Relaxed structures: Fm-3m NbC(100) on I4/mmm Pa(110)

5 cells of NbC(100) on 6 of Pa(110), with [011] along [1-1-1]; the film is strained by +4.6% and +0.8% in the plane and −0.8% along its normal. The learned potential PET-MAD placed the film on the substrate, for up to three pairs of terminations. DFT then relaxed up to 6 Å on each side of the interface, with the rest of the substrate held and the rest of the film rigid, and the same atoms of each slab alone.

The strained slab of Fm-3m NbC(100) alone (30 C and 30 Nb atoms), relaxed in r2SCAN+rVV10:
60
Lattice="-1.5902 2.7655 0 -14.3114 -8.2966 0 0 0 25.6" pbc="T T F"
C -15.621 -5.455 7.248
C -12.758 -3.796 7.248
C -9.896 -2.136 7.248
C -7.034 -0.477 7.248
C -4.171 1.182 7.248
Nb -13.395 -6.008 7.409
Nb -10.532 -4.348 7.409
Nb -7.67 -2.689 7.409
Nb -4.808 -1.03 7.409
Nb -1.945 0.63 7.409
C -13.395 -6.008 9.457
Nb -15.621 -5.455 9.517
C -10.532 -4.349 9.457
Nb -12.759 -3.795 9.517
C -7.67 -2.689 9.457
Nb -9.896 -2.136 9.517
C -4.808 -1.03 9.457
Nb -7.034 -0.477 9.517
C -1.945 0.629 9.457
Nb -4.172 1.182 9.517
Nb -13.395 -6.007 11.675
C -15.622 -5.454 11.713
Nb -10.533 -4.348 11.675
C -12.76 -3.795 11.713
Nb -7.671 -2.688 11.675
C -9.897 -2.135 11.713
Nb -4.809 -1.029 11.675
C -7.035 -0.476 11.713
Nb -1.946 0.63 11.675
C -4.173 1.183 11.713
C -13.394 -6.008 13.911
Nb -15.621 -5.455 13.911
C -10.532 -4.349 13.911
Nb -12.758 -3.796 13.911
C -7.67 -2.689 13.911
Nb -9.896 -2.136 13.911
C -4.808 -1.03 13.911
Nb -7.034 -0.477 13.911
C -1.945 0.629 13.911
Nb -4.171 1.182 13.911
Nb -13.393 -6.007 16.094
Nb -10.53 -4.348 16.094
Nb -7.668 -2.688 16.094
Nb -4.806 -1.029 16.094
Nb -1.944 0.63 16.094
C -15.619 -5.454 16.155
C -12.757 -3.795 16.155
C -9.894 -2.136 16.155
C -7.032 -0.477 16.155
C -4.17 1.183 16.155
Nb -15.618 -5.452 18.197
Nb -12.756 -3.793 18.197
Nb -9.894 -2.133 18.197
Nb -7.032 -0.474 18.197
Nb -4.169 1.185 18.197
C -13.391 -6.009 18.392
C -10.529 -4.349 18.392
C -7.666 -2.69 18.392
C -4.804 -1.031 18.392
C -1.942 0.628 18.392
